Relaxed surfaces of SiSSc2 (I41/amd)

Miller indices refer to the conventional cell with roughly a = 5.3 Å, c = 10.6 Å. A slab's termination, or an adsorbate's site, needn't be the most stable one. Unless it was free, the lattice is the bulk crystal's, which may come from another functional.

A (100) slab (8 S, 16 Sc and 8 Si atoms), relaxed in r2SCAN+rVV10:
32
Lattice="5.338 0 0 0 10.6723 0 0 0 22.907" pbc="T T F"
Si 0 0.013 7.294
Si 2.669 2.655 7.294
S 0 5.376 7.396
S 2.669 7.964 7.396
Sc 0 2.729 7.551
Sc 2.669 5.329 7.591
Sc 0 8.012 7.591
Sc 2.669 10.611 7.551
Sc 0 0.009 10.049
Sc 2.669 2.659 10.049
S 0 2.669 10.123
Sc 0 5.332 10.121
Sc 2.669 8.008 10.121
S 2.669 10.671 10.123
Si 2.669 5.333 10.182
Si 0 8.007 10.182
Si 2.669 2.671 12.725
Si 0 10.669 12.725
Sc 0 2.672 12.786
S 0 5.335 12.784
S 2.669 8.005 12.784
Sc 2.669 10.668 12.786
Sc 2.669 5.345 12.858
Sc 0 7.996 12.858
Sc 2.669 2.676 15.316
Sc 0 10.665 15.316
Sc 0 5.275 15.356
Sc 2.669 8.065 15.356
S 2.669 0.04 15.511
S 0 2.628 15.511
Si 2.669 5.35 15.613
Si 0 7.991 15.613

A (001) slab (6 S, 12 Sc and 6 Si atoms), relaxed in r2SCAN+rVV10:
24
Lattice="5.338 0 0 0 5.338 0 0 0 28.2729" pbc="T T F"
Si 2.669 0 7.314
S 0 2.669 7.436
Sc 0 0 7.542
Sc 2.669 2.669 7.57
Sc 2.669 0 10.111
Sc 0 2.669 10.115
S 2.669 2.669 10.127
Si 0 0 10.168
Sc 0 0 12.833
S 2.669 0 12.785
Si 0 2.669 12.794
Sc 2.669 2.669 12.801
Sc 2.669 0 15.44
S 0 0 15.488
Sc 0 2.669 15.472
Si 2.669 2.669 15.479
Si 2.669 0 18.105
S 0 2.669 18.146
Sc 0 0 18.161
Sc 2.669 2.669 18.158
Sc 2.669 0 20.73
Sc 0 2.669 20.703
S 2.669 2.669 20.837
Si 0 0 20.959
